Relaxed surfaces of CaPd2As (Pnma)

Miller indices refer to the conventional cell with roughly a = 7.4 Å, b = 7.0 Å, c = 5.5 Å. A slab's termination, or an adsorbate's site, needn't be the most stable one. Unless it was free, the lattice is the bulk crystal's, which may come from another functional.

A (211) slab (16 As, 16 Ca and 32 Pd atoms), relaxed in PBEsol:
64
Lattice="8.9442 0 0 -2.1044 11.4262 0 0 0 26.252" pbc="T T F"
Pd 1.656 1.251 7.863
As 5.096 9.682 7.968
Ca 2.953 7.79 8.35
As 0.86 3.511 8.382
Pd -1.521 10.134 8.522
Ca 4.185 2.179 8.686
Pd 7.377 4.058 8.808
Pd 0.477 5.915 8.826
As 0.789 10.897 8.989
Ca 7.99 1.126 9.065
Ca 6.829 7.224 9.112
Pd 3.199 10.821 9.209
Pd 2.846 4.712 9.474
Pd 0.528 8.584 9.653
As 5.279 4.705 9.815
Pd 1.657 2.189 10.428
Pd 5.18 9.414 10.418
As 1.679 6.675 10.777
Pd 4.145 6.716 10.943
Pd 6.133 2.738 11.113
Pd 3.83 0.636 11.25
Ca -0.148 4.348 11.255
As 6.328 0.245 11.375
Ca -1.132 10.341 11.43
Ca 2.497 9.288 11.927
Pd -0.46 7.414 12.033
As 6.087 7.864 12.085
Ca 3.564 3.812 12.165
Pd 8.34 1.454 12.269
Pd 6.171 5.369 12.288
As 1.897 1.407 12.743
Pd 5.15 10.115 13.085
Pd 1.69 6.123 13.167
As 7.047 3.406 13.509
Pd 0.604 3.358 13.983
Pd 0.669 10.869 13.964
Ca 5.38 1.001 14.087
As 0.753 8.375 14.167
Pd 7.299 8.825 14.219
Ca 4.343 6.951 14.325
Ca -0.973 5.897 14.822
As 2.616 4.567 14.877
Ca 0.148 0.465 14.997
Pd 5.115 4.176 15.002
Pd 2.811 2.075 15.139
Pd 2.695 9.523 15.309
As 5.161 9.563 15.475
Pd 7.287 2.624 15.824
Pd 1.659 6.825 15.834
As 3.665 0.107 16.437
Pd 6.311 7.654 16.599
Pd 6.098 0.101 16.778
Pd 3.641 5.418 17.043
Ca 0.011 9.015 17.14
Ca 0.954 3.686 17.187
As 6.051 5.341 17.263
Pd 1.567 0.755 17.444
Pd 6.362 10.324 17.426
Ca 4.759 2.634 17.566
Pd -0.583 6.105 17.73
As 8.084 1.302 17.87
Ca 3.887 8.449 17.902
As 1.744 6.557 18.284
Pd 7.288 3.561 18.389

A (101) slab (12 As, 12 Ca and 24 Pd atoms), relaxed in PBEsol:
48
Lattice="7.0292 0 0 0 9.2507 0 0 0 27.346" pbc="T T F"
Ca 5.272 7.48 7.578
Ca 1.757 2.893 7.869
As 1.757 5.85 8.091
Pd 3.918 0.799 8.279
Pd 6.626 0.799 8.279
As 5.272 2.777 8.977
Pd 3.878 4.857 8.959
Pd 6.666 4.857 8.959
As 1.757 0.259 9.196
Pd 0.365 7.479 9.527
Pd 3.15 7.479 9.527
As 5.272 6.546 10.4
Pd 0.356 2.418 10.47
Pd 3.159 2.418 10.47
Ca 5.272 0.293 10.802
Ca 1.757 5.142 11.005
Ca 5.272 3.99 11.859
Ca 1.757 8.938 12.092
As 1.757 2.621 12.538
Pd 3.899 6.865 12.505
Pd 6.645 6.865 12.505
Pd 3.884 1.626 13.338
Pd 6.66 1.626 13.338
As 1.757 6.404 13.687
As 5.272 8.791 13.659
Pd 0.37 4.318 14.008
Pd 3.145 4.318 14.008
As 5.272 3.324 14.808
Pd 0.384 8.33 14.841
Pd 3.13 8.33 14.841
Ca 5.272 6.257 15.254
Ca 1.757 1.954 15.487
Ca 5.272 0.802 16.341
Ca 1.757 5.651 16.544
Pd 3.87 3.526 16.876
Pd 6.674 3.526 16.876
As 1.757 8.649 16.946
Pd 3.88 7.716 17.819
Pd 6.664 7.716 17.819
As 5.272 5.685 18.15
Pd 0.364 1.087 18.387
Pd 3.151 1.087 18.387
As 1.757 3.167 18.369
Pd 0.403 5.145 19.067
Pd 3.111 5.145 19.067
As 5.272 0.094 19.255
Ca 5.272 3.051 19.477
Ca 1.757 7.715 19.768

A (201) slab (16 As, 16 Ca and 32 Pd atoms), relaxed in PBEsol:
64
Lattice="7.0292 0 0 0 13.3169 0 0 0 26.9641" pbc="T T F"
As 1.757 0.714 7.4
Pd 3.84 1.824 7.845
Pd 6.704 1.824 7.845
Ca 1.757 3.816 8.093
Pd 0.297 12.274 8.24
Pd 3.218 12.274 8.24
As 5.272 10.874 8.425
Ca 1.757 9.782 8.58
As 5.272 3.451 9.062
As 1.757 6.744 9.142
Ca 5.272 8.08 9.13
Pd 3.87 5.465 9.701
Pd 6.674 5.465 9.701
Ca 5.272 0.36 9.828
Pd 0.335 2.644 10.391
Pd 3.18 2.644 10.391
Pd 3.88 10.695 10.565
Pd 6.663 10.695 10.565
Ca 1.757 12.903 10.681
Pd 0.367 7.782 11.155
Pd 3.148 7.782 11.155
As 1.757 9.866 11.548
Ca 1.757 5.063 11.694
As 5.272 6.559 11.656
Ca 5.272 3.666 12.147
As 1.757 2.092 12.321
As 5.272 12.133 12.298
Pd 3.891 0.881 12.762
Pd 6.653 0.881 12.762
Ca 5.272 9.233 12.94
Pd 0.384 11.302 13.236
Pd 3.131 11.302 13.236
Pd 3.898 6.144 13.728
Pd 6.646 6.144 13.728
Ca 1.757 8.214 14.025
Pd 0.376 3.248 14.202
Pd 3.138 3.248 14.202
As 5.272 2.038 14.643
As 1.757 5.313 14.666
Ca 1.757 0.463 14.817
As 1.757 10.887 15.308
Ca 5.272 12.383 15.27
As 5.272 7.58 15.416
Pd 3.881 9.665 15.809
Pd 6.663 9.665 15.809
Ca 5.272 4.543 16.283
Pd 0.366 6.751 16.399
Pd 3.149 6.751 16.399
Pd 3.85 1.486 16.573
Pd 6.694 1.486 16.573
Ca 1.757 3.769 17.136
Pd 0.355 11.981 17.263
Pd 3.159 11.981 17.263
Ca 1.757 9.366 17.834
As 5.272 10.703 17.823
As 1.757 0.678 17.902
Ca 5.272 7.664 18.384
As 1.757 6.572 18.539
Pd 3.812 5.172 18.724
Pd 6.732 5.172 18.724
Ca 5.272 0.313 18.871
Pd 0.325 2.305 19.119
Pd 3.189 2.305 19.119
As 5.272 3.415 19.564

A (110) slab (12 As, 12 Ca and 24 Pd atoms), relaxed in PBEsol:
48
Lattice="5.5307 0 0 0 10.2176 0 0 0 29.0767" pbc="T T F"
As 4.835 9.951 7.548
Pd 3.292 1.604 7.873
Ca 4.753 4.375 8.056
Pd 5.033 7.437 8.135
Ca 2.036 9.083 8.07
Pd 1.987 5.969 8.467
As 1.964 3.52 8.712
Pd 0.524 1.461 8.799
As 3.444 7.287 9.986
Pd 5.012 9.345 10.09
Ca 3.481 1.648 10.624
Pd 3.258 4.678 10.61
Pd 0.558 3.37 10.831
Ca 0.66 6.531 10.867
As 0.75 0.806 11.355
Pd 2.268 8.998 11.373
As 4.781 4.571 12.599
Pd 3.292 6.628 12.586
Pd 5.033 2.015 13.146
Ca 4.791 9.154 13.172
Pd 2.269 0.697 13.377
Ca 2.035 3.791 13.389
Pd 0.496 6.295 13.925
As 2.001 8.322 13.896
As 3.529 1.895 15.181
Pd 5.035 3.922 15.152
Ca 3.496 6.426 15.687
Pd 3.261 9.52 15.699
Ca 0.739 1.063 15.904
Pd 0.497 8.202 15.931
Pd 2.239 3.589 16.491
As 0.75 5.647 16.477
Pd 3.262 1.22 17.704
As 4.781 9.411 17.721
Ca 4.87 3.686 18.21
Pd 4.973 6.847 18.246
Pd 2.272 5.54 18.467
Ca 2.049 8.57 18.453
Pd 0.518 0.873 18.987
As 2.087 2.931 19.091
Pd 5.006 8.756 20.278
As 3.566 6.697 20.365
Pd 3.543 4.249 20.609
Pd 0.497 2.781 20.941
Ca 3.495 1.134 21.006
Ca 0.778 5.843 21.021
Pd 2.239 8.614 21.203
As 0.696 0.267 21.528

A (221) slab (20 As, 20 Ca and 40 Pd atoms), relaxed in PBEsol:
80
Lattice="10.2176 0 0 4.8358 12.181 0 0 0 25.9547" pbc="T T F"
Ca 8.663 9.511 7.612
Pd 11.706 9.383 7.826
As 2.814 -0.001 8.041
Ca 11.37 4.568 8.032
Pd 8.538 5.872 8.202
As 3.897 9.272 8.209
Pd 8.925 3.118 8.413
Pd 4.264 4.822 8.424
Ca 13.301 12.093 8.353
As 6.659 4.166 8.488
As 10.446 7.378 8.538
Pd 10.231 11.77 8.505
Pd 0.982 1.387 8.829
Pd 6.012 10.496 8.784
Ca 5.888 7.1 9.07
Pd 12.999 7.228 9.083
Ca 3.823 2.248 9.699
Pd 6.819 2.032 9.85
Pd 8.701 7.91 10.258
Pd 8.383 10.901 10.31
As 9.375 1.919 10.436
As 2.887 5.094 10.41
Ca 11.254 9.511 10.52
Pd 4.18 9.667 10.641
Pd 5.654 4.605 10.814
Ca 8.61 4.826 10.844
As 5.573 0.139 10.901
Pd 11.458 3.341 10.956
Pd 11.091 6.498 10.976
As 6.684 9.241 10.983
Pd 8.136 0.042 11.425
Ca 5.943 12.097 11.408
Pd 6.841 7.032 12.147
Ca 3.733 7.219 12.254
Pd 3.623 3.772 12.511
Pd 3.94 0.748 12.645
Ca 6.468 2.337 12.741
As 9.413 7.054 12.699
Pd 9.569 2.539 12.818
As 13.146 10.068 12.752
Pd 5.485 9.642 13.136
As 1.907 2.114 13.203
Ca 8.586 9.844 13.214
As 5.641 5.127 13.256
Pd 11.113 11.433 13.31
Pd 11.431 8.409 13.444
Ca 11.32 4.962 13.701
Pd 8.213 5.149 13.808
Ca 9.11 0.084 14.547
Pd 6.917 12.139 14.529
As 8.37 2.94 14.972
Pd 3.963 5.683 14.978
Pd 3.595 8.84 14.999
Ca 6.443 7.355 15.111
Pd 9.4 7.576 15.141
As 9.48 12.042 15.053
Pd 10.874 2.514 15.314
Ca 3.799 2.67 15.435
As 12.167 7.087 15.544
As 5.679 10.262 15.519
Pd 6.67 1.28 15.645
Pd 6.353 4.271 15.696
Pd 8.234 10.149 16.104
Ca 11.231 9.933 16.255
Pd 2.055 4.953 16.872
Ca 9.166 5.081 16.885
Pd 14.071 10.794 17.125
Pd 9.041 1.686 17.171
Pd 4.822 0.411 17.45
As 4.607 4.803 17.416
Pd 10.789 7.359 17.531
As 8.395 8.015 17.467
Pd 6.128 9.063 17.541
Ca 1.752 0.088 17.602
As 11.157 2.909 17.746
Pd 6.515 6.309 17.753
As 7.403 0.001 17.914
Ca 3.684 7.613 17.922
Pd 3.348 2.798 18.129
Ca 6.39 2.67 18.343

A (011) slab (12 As, 12 Ca and 24 Pd atoms), relaxed in PBEsol:
48
Lattice="7.4154 0 0 0 8.9442 0 0 0 27.05" pbc="T T F"
Ca 3.695 1.951 7.463
Ca 0.012 6.423 7.463
Pd 0.701 3.734 8.19
Pd 3.006 8.206 8.19
Pd 5.325 4.438 8.534
Pd 5.798 8.911 8.534
As 6.331 2.267 8.748
As 4.792 6.739 8.748
Pd 1.067 1.049 8.945
Pd 2.641 5.521 8.945
As 2.543 3.139 9.691
As 1.165 7.611 9.691
Pd 4.942 2.762 10.749
Pd 6.182 7.234 10.749
Ca 3.565 0.154 10.806
Ca 0.143 4.626 10.806
Ca 7.277 0.954 11.673
Ca 3.846 5.426 11.673
Pd 2.456 2.829 12.104
Pd 1.252 7.301 12.104
As 4.622 1.878 13.048
As 6.501 6.35 13.048
Pd 6.104 3.901 13.302
Pd 5.019 8.373 13.302
Pd 2.396 0.571 13.748
Pd 1.311 5.043 13.748
As 0.915 2.594 14.002
As 2.793 7.066 14.002
Pd 6.164 1.643 14.946
Pd 4.96 6.115 14.946
Ca 3.569 3.518 15.377
Ca 0.139 7.99 15.377
Ca 7.272 4.318 16.244
Ca 3.851 8.79 16.244
Pd 1.234 1.71 16.301
Pd 2.474 6.182 16.301
As 6.251 1.333 17.359
As 4.873 5.805 17.359
Pd 4.774 3.423 18.105
Pd 6.349 7.895 18.105
As 2.623 2.205 18.303
As 1.085 6.678 18.303
Pd 1.617 0.034 18.516
Pd 2.091 4.506 18.516
Pd 4.409 0.738 18.86
Pd 6.714 5.21 18.86
Ca 7.403 2.522 19.587
Ca 3.72 6.994 19.587

A (111) slab (12 As, 12 Ca and 24 Pd atoms), relaxed in PBEsol:
48
Lattice="8.9442 0 0 3.4199 8.5954 0 0 0 26.1522" pbc="T T F"
As 5.159 8.327 7.717
Ca 2.219 2.656 7.781
Pd 4.051 0.527 8.091
As 6.304 1.445 8.261
Pd 8.675 1.124 8.54
Ca 3.099 6.616 8.731
Pd 4.848 3.345 8.754
Ca 6.864 6.472 9.464
Pd 9.588 7.961 9.603
Pd 9.356 5.118 9.785
Pd 7.342 3.139 9.969
Pd 1.738 0.268 10.127
As 9.783 2.742 10.285
Pd 2.892 4.191 10.532
Ca 4.368 1.459 10.839
As 5.404 4.339 10.979
As 10.648 6.426 11.334
Ca 8.008 0.686 11.542
Pd 4.176 6.5 11.563
Pd 8.492 7.488 12.248
As 6.099 7.977 12.206
Pd 1.69 1.831 12.403
Ca 8.759 4.38 12.631
Pd 6.132 2.877 12.852
Pd 6.233 5.719 13.3
Ca 3.606 4.216 13.521
Pd 10.675 6.765 13.75
As 6.265 0.619 13.946
Pd 3.872 1.107 13.904
Pd 8.188 2.095 14.589
Ca 4.356 7.91 14.61
As 1.716 2.17 14.818
As 6.96 4.256 15.173
Ca 7.997 7.136 15.314
Pd 9.472 4.404 15.621
As 2.581 5.853 15.867
Pd 10.627 8.328 16.025
Pd 5.022 5.457 16.183
Pd 3.008 3.478 16.368
Pd 2.776 0.635 16.549
Ca 5.5 2.123 16.688
Ca 9.265 1.979 17.421
Pd 7.516 5.25 17.398
Pd 3.689 7.471 17.612
As 6.06 7.151 17.891
Pd 8.313 8.068 18.061
As 7.205 0.269 18.435
Ca 10.145 5.94 18.371

A (121) slab (16 As, 16 Ca and 32 Pd atoms), relaxed in PBEsol:
64
Lattice="9.2507 0 0 2.6376 11.315 0 0 0 26.1057" pbc="T T F"
As 8.789 6.811 7.584
Pd 6.817 5.489 8.112
As 3.361 8.123 8.272
Ca 6.282 8.357 8.414
Ca 5.099 3.022 8.465
Pd 1.705 6.29 8.527
Pd 3.536 10.665 8.671
Pd 7.805 0.872 9.091
Ca 8.942 3.775 9.144
Ca 10.013 9.277 9.061
Pd 5.018 0.315 9.403
Pd 2.468 1.681 9.447
Pd 4.302 6.11 9.372
As 2.589 4.145 9.489
Pd 8.367 6.882 10.028
As 5.521 10.612 10.175
As 6.347 4.974 10.399
Pd 3.572 8.803 10.67
Pd 7.592 9.456 11.132
As 6.648 0.151 11.177
Pd 6.883 2.68 11.155
Ca 0.369 0.519 11.294
Ca 1.889 6.372 11.39
Pd 4.213 4.411 11.548
Pd 1.53 3.419 11.642
Ca 4.022 1.475 11.982
Pd 8.301 5.033 12.072
Ca 5.656 7.26 12.08
Pd 10.274 9.472 12.156
As 8.62 7.533 12.407
Pd 5.081 10.206 12.634
As 8.747 2.798 13.001
As 3.141 8.517 13.105
Pd 6.807 1.109 13.471
As 3.269 3.782 13.698
Pd 1.615 1.843 13.949
Ca 6.233 4.055 14.025
Pd 3.588 6.282 14.033
Ca 7.867 9.84 14.124
Pd 10.359 7.896 14.463
Pd 7.675 6.904 14.558
Ca 9.999 4.943 14.716
Ca 11.519 10.796 14.812
As 5.241 11.164 14.929
Pd 4.296 1.859 14.974
Pd 5.005 8.635 14.951
Pd 8.317 2.512 15.436
As 5.541 6.341 15.707
As 6.367 0.703 15.931
Pd 3.522 4.433 16.078
As 9.299 7.17 16.617
Pd 7.586 5.205 16.734
Pd 9.42 9.634 16.659
Pd 6.871 11 16.703
Ca 1.875 2.038 17.045
Ca 2.947 7.54 16.962
Pd 4.084 10.443 17.015
Pd 8.352 0.65 17.434
Pd 10.183 5.025 17.579
Ca 6.79 8.293 17.641
Ca 5.606 2.958 17.692
As 8.527 3.192 17.834
Pd 5.071 5.826 17.993
As 3.099 4.504 18.521

A (131) slab (24 As, 24 Ca and 48 Pd atoms), relaxed in PBEsol:
96
Lattice="9.2507 0 0 -0.669 15.0434 0 0 0 26.8688" pbc="T T F"
As 9.034 4.072 7.365
Ca 7.724 13.11 7.548
Pd 7.911 1.761 7.86
As 5.353 14.652 8.146
Pd 3.436 9.697 8.245
Ca 2.481 13.912 8.16
Pd 1.409 2.481 8.323
Pd 1.117 11.246 8.316
As 3.183 7.08 8.369
Ca 6.141 7.252 8.521
Pd 7.015 4.388 8.586
Pd 5.087 12.176 8.619
As 0.477 0.31 8.738
Pd 7.572 10.573 8.693
Pd 1.513 5.223 8.754
Ca 0.67 8.367 8.974
Ca 5.223 2.158 9.346
Pd 4.212 5.296 9.742
As 5.429 9.904 9.692
Pd 7.634 0.121 10.143
Pd 8.339 6.149 10.178
Pd 0.316 13.426 10.171
As 2.639 3.37 10.253
Pd 2.444 0.872 10.369
Ca 8.85 2.996 10.37
As -0.042 10.96 10.458
Pd 4.332 14.337 10.475
Pd 3.525 8.262 10.566
Ca 2.956 11.298 10.632
As 6.306 4.52 10.942
Pd 7.494 8.915 10.859
Ca 6.64 12.356 11.098
Ca 1.895 5.973 11.607
As 2.238 13.913 11.802
Pd 0.992 9.261 11.875
Pd 6.715 2.379 12.173
Ca 5.619 7.004 12.231
Pd 5.056 10.021 12.216
Pd 4.265 4.105 12.273
As 8.627 7.308 12.35
As 5.931 14.936 12.444
Ca 0.333 0.18 12.546
Pd 1.645 3.136 12.534
Pd 0.198 12.188 12.624
Pd 8.33 4.824 12.652
Pd 4.276 12.936 12.921
As 3.094 8.422 13.017
Ca 4.044 1.275 13.104
Ca 7.845 9.848 13.765
As 8.794 2.701 13.852
Pd 6.943 13.231 13.948
Pd 3.558 6.3 14.216
Pd 1.771 13.98 14.245
Pd 0.993 7.987 14.335
Ca 2.304 10.944 14.323
As 5.289 11.231 14.424
As 3.261 3.816 14.519
Ca 6.269 4.12 14.638
Pd 7.624 7.019 14.595
Pd 6.832 1.103 14.652
Pd 5.173 8.745 14.695
Pd 1.646 1.863 14.994
As -0.269 12.254 15.066
Ca 0.742 5.151 15.262
Ca 4.579 13.811 15.771
As 5.582 6.604 15.927
Pd 4.395 2.209 16.01
Ca 8.263 14.869 16.237
Pd 8.363 2.862 16.303
As 2.68 0.164 16.411
Pd 6.887 11.83 16.393
Ca 3.038 8.127 16.498
Pd 0.194 10.252 16.5
As -0.002 7.754 16.615
Pd 3.549 4.975 16.691
Pd 4.254 11.002 16.725
Pd 1.652 12.741 16.698
Pd 7.676 5.827 17.126
As 6.459 1.22 17.177
Ca 6.666 8.966 17.522
Ca 1.968 2.757 17.895
Pd 1.125 5.901 18.114
As 2.16 10.814 18.13
Pd 4.316 0.55 18.176
Pd 6.132 13.992 18.25
Ca 5.748 3.872 18.348
Pd 4.874 6.736 18.282
As 8.706 4.044 18.499
Pd 1.228 8.643 18.546
Pd 8.453 1.427 18.624
Pd 0.852 14.921 18.553
As 5.866 11.516 18.723
Ca -0.513 12.255 18.709
Pd 3.978 9.363 19.009
Ca 3.495 13.058 19.321
As 2.855 7.051 19.504

A (301) slab (20 As, 20 Ca and 40 Pd atoms), relaxed in PBEsol:
80
Lattice="7.0292 0 0 0 18.1737 0 0 0 25.2176" pbc="T T F"
As 5.272 0.664 7.437
As 1.757 11.369 7.502
Ca 5.272 15.889 7.804
Ca 1.757 6.955 7.947
As 5.272 8.056 7.964
Pd 0.294 9.491 8.038
Pd 3.22 9.491 8.038
As 1.757 3.839 8.082
Pd 3.848 12.425 8.087
Pd 6.696 12.425 8.087
Ca 5.272 5.175 8.206
Pd 3.872 2.488 8.469
Pd 6.672 2.488 8.469
Pd 0.288 17.836 8.525
Pd 3.226 17.836 8.525
Ca 1.757 14.268 8.681
As 5.272 13.616 9.718
Ca 5.272 10.546 9.824
Pd 3.882 7.509 10.047
Pd 6.662 7.509 10.047
Ca 1.757 1.718 10.238
Pd 0.367 4.565 10.166
Pd 3.148 4.565 10.166
As 1.757 16.848 10.254
Ca 5.272 0.323 10.489
As 5.272 3.273 10.477
Pd 3.892 15.63 10.483
Pd 6.651 15.63 10.483
Ca 1.757 9.662 10.561
Pd 0.356 12.713 10.789
Pd 3.159 12.713 10.789
As 1.757 6.538 10.894
As 5.272 8.641 12.018
Ca 5.272 5.674 12.189
Pd 3.898 2.443 12.425
Pd 6.645 2.443 12.425
Pd 0.383 17.672 12.38
Pd 3.131 17.672 12.38
Ca 1.757 14.849 12.505
As 1.757 11.834 12.625
As 5.272 16.438 12.592
Ca 5.272 13.424 12.712
Pd 0.384 7.655 12.792
Pd 3.131 7.655 12.792
Pd 3.898 10.6 12.837
Pd 6.646 10.6 12.837
Ca 1.757 4.425 13.028
As 1.757 1.458 13.2
As 5.272 3.561 14.323
Pd 3.87 15.559 14.428
Pd 6.674 15.559 14.428
Ca 5.272 0.436 14.656
As 1.757 6.825 14.74
Ca 1.757 9.776 14.729
Pd 0.378 12.642 14.734
Pd 3.137 12.642 14.734
Ca 5.272 8.38 14.98
As 5.272 11.424 14.964
Pd 3.882 5.533 15.051
Pd 6.662 5.533 15.051
Pd 0.367 2.589 15.171
Pd 3.147 2.589 15.171
Ca 1.757 17.726 15.393
As 1.757 14.656 15.5
Ca 5.272 14.005 16.537
Pd 0.357 7.611 16.749
Pd 3.157 7.611 16.749
Pd 3.803 10.437 16.692
Pd 6.741 10.437 16.692
Ca 1.757 4.924 17.012
As 5.272 6.259 17.135
Pd 0.333 15.847 17.131
Pd 3.181 15.847 17.131
Pd 3.809 0.608 17.179
Pd 6.735 0.608 17.179
As 1.757 2.043 17.254
Ca 5.272 3.144 17.271
Ca 1.757 12.384 17.414
As 5.272 16.903 17.715
As 1.757 9.434 17.78

A (311) slab (20 As, 20 Ca and 40 Pd atoms), relaxed in PBEsol:
80
Lattice="8.9442 0 0 1.3155 15.0007 0 0 0 25.953" pbc="T T F"
As 4.315 3.855 7.559
Ca 7.607 2.317 7.858
Pd 1.899 4.343 8.049
Ca 6.405 8.053 8.208
As 8.537 10.001 8.164
Pd 3.92 6.146 8.417
Pd 2.942 13.058 8.621
Pd 6.3 4.853 8.752
Pd 1.918 10.391 8.782
Ca 1.339 7.371 8.88
As 8.723 4.756 9.105
Pd 5.106 2.241 9.248
As 4.22 11.097 9.348
As 0.769 0.177 9.546
Pd 4.008 8.681 9.644
Pd 6.623 10.918 9.572
Ca 5.49 13.881 9.571
Ca 9.283 12.648 9.741
Pd 7.288 0.606 10.097
Pd 0.59 2.628 10.111
As 5.145 6.555 10.424
Ca 3.261 4.191 10.487
Pd 8.608 9.32 10.524
Pd 7.611 6.56 10.559
Pd 2.723 1.134 10.959
Ca 6.961 3.512 11.28
Pd 2.958 13.458 11.292
As 5.176 1.002 11.364
Pd 0.659 5.012 11.684
Ca 2.293 10.039 11.664
Pd 2.975 7.067 11.759
Pd 5.149 11.8 11.774
As 9.517 7.501 11.911
As 7.659 11.377 11.863
Ca 5.927 8.933 11.997
Pd 7.425 13.85 12.191
Ca 8.872 0.433 12.53
As 1.521 2.883 12.553
Pd 5.101 5.582 12.679
Pd 4.017 2.709 12.953
Pd 9.663 12.405 13
Pd 8.578 9.531 13.274
As 3.214 12.231 13.4
Ca 4.808 14.68 13.423
Pd 6.254 1.264 13.762
Ca 7.752 6.18 13.956
As 4.162 7.612 14.042
As 6.021 3.736 14.09
Pd 8.531 3.313 14.179
Pd 1.76 8.046 14.194
Ca 2.443 5.074 14.289
Pd 4.076 10.101 14.269
As 8.503 14.111 14.589
Pd 1.777 1.656 14.661
Ca 6.718 11.601 14.673
Pd 2.012 13.98 14.994
Pd 5.071 5.793 15.429
Pd 6.068 8.553 15.394
As 8.534 8.558 15.529
Ca 1.474 10.923 15.466
Pd 4.145 12.486 15.842
Pd 6.392 14.507 15.856
Ca 4.397 2.465 16.212
Pd 0.728 6.432 16.309
Ca 8.189 1.232 16.382
Pd 7.056 4.195 16.381
As 3.966 14.937 16.407
As 0.516 4.016 16.605
Pd 8.573 12.872 16.705
As 4.956 10.358 16.848
Ca 3.397 7.742 17.073
Pd 2.817 4.723 17.171
Pd 7.379 10.261 17.201
Pd 1.793 2.056 17.332
Pd 0.816 8.967 17.536
Ca 7.275 7.061 17.745
As 5.143 5.112 17.789
Pd 2.836 10.771 17.904
Ca 6.072 12.796 18.095
As 9.364 11.259 18.394

A (230) slab (24 As, 24 Ca and 48 Pd atoms), relaxed in PBEsol:
96
Lattice="5.5307 0 0 0 26.316 0 0 0 26.1041" pbc="T T F"
Ca 3.673 2.647 7.692
Ca 4.623 15.805 7.692
As 0.923 1.436 8.025
Pd 0.785 12.356 8.018
As 1.842 14.594 8.025
Pd 1.98 25.514 8.018
As 3.554 8.039 8.098
As 4.742 21.197 8.098
Pd 3.329 5.488 8.223
Pd 4.967 18.646 8.223
Pd 0.929 3.89 8.318
Pd 1.836 17.048 8.318
Ca 0.802 7.054 8.458
Ca 1.963 20.212 8.458
Pd 5.084 9.83 8.723
Pd 3.212 22.988 8.723
Ca 3.497 12.295 9.257
Ca 4.799 25.453 9.257
Pd 2.266 9.449 9.631
Pd 0.499 22.607 9.631
Pd 2.422 1.016 10.035
As 4.938 4.906 9.985
Pd 0.344 14.174 10.035
As 3.358 18.064 9.985
Pd 5.175 2.129 10.113
Pd 3.121 15.287 10.113
As 0.74 11.436 10.205
As 2.026 24.594 10.205
Pd 3.35 6.918 10.517
Pd 4.946 20.076 10.517
Ca 2.201 4.043 10.81
Ca 0.564 17.201 10.81
Ca 4.82 9.204 11.511
Ca 3.476 22.362 11.511
Pd 0.531 6.319 11.694
Pd 2.234 19.477 11.694
Pd 2.291 10.86 12.013
Pd 4.871 12.328 12.005
Pd 0.474 24.018 12.013
Pd 3.425 25.486 12.005
As 3.621 1.759 12.084
As 2.04 8.286 12.071
As 4.675 14.917 12.084
As 0.726 21.444 12.071
Pd 5.09 3.77 12.372
Pd 3.206 16.928 12.372
Ca 0.831 0.722 12.527
Ca 1.934 13.88 12.527
Ca 3.596 6.167 13.577
Ca 4.7 19.325 13.577
Pd 2.325 3.12 13.732
Pd 0.441 16.278 13.732
As 0.856 5.13 14.02
As 3.491 11.761 14.034
As 1.91 18.288 14.02
As 4.805 24.92 14.034
Pd 0.66 7.719 14.099
Pd 3.24 9.188 14.091
Pd 2.105 20.877 14.099
Pd 5.056 22.346 14.091
Pd 3.297 0.57 14.411
Pd 4.999 13.728 14.411
Ca 0.71 10.844 14.593
Ca 2.055 24.002 14.593
Ca 4.966 2.846 15.294
Ca 3.33 16.004 15.294
Pd 2.181 13.13 15.587
Pd 0.585 26.288 15.587
As 4.791 8.612 15.899
As 3.505 21.77 15.899
Pd 2.41 4.76 15.991
Pd 0.356 17.918 15.991
As 2.173 1.983 16.119
Pd 5.187 5.873 16.069
As 0.592 15.141 16.119
Pd 3.109 19.031 16.069
Pd 3.265 10.599 16.474
Pd 5.031 23.757 16.474
Ca 2.033 7.752 16.847
Ca 0.732 20.91 16.847
Pd 0.446 10.218 17.381
Pd 2.319 23.376 17.381
Ca 4.729 12.993 17.646
Ca 3.567 26.151 17.646
Pd 3.694 2.999 17.786
Pd 4.602 16.157 17.786
Pd 0.564 1.402 17.882
Pd 2.201 14.56 17.882
As 1.977 12.008 18.007
As 0.788 25.166 18.007
As 3.689 5.453 18.079
Pd 4.746 7.692 18.087
As 4.607 18.611 18.079
Pd 3.55 20.85 18.087
Ca 0.907 4.243 18.412
Ca 1.858 17.401 18.412
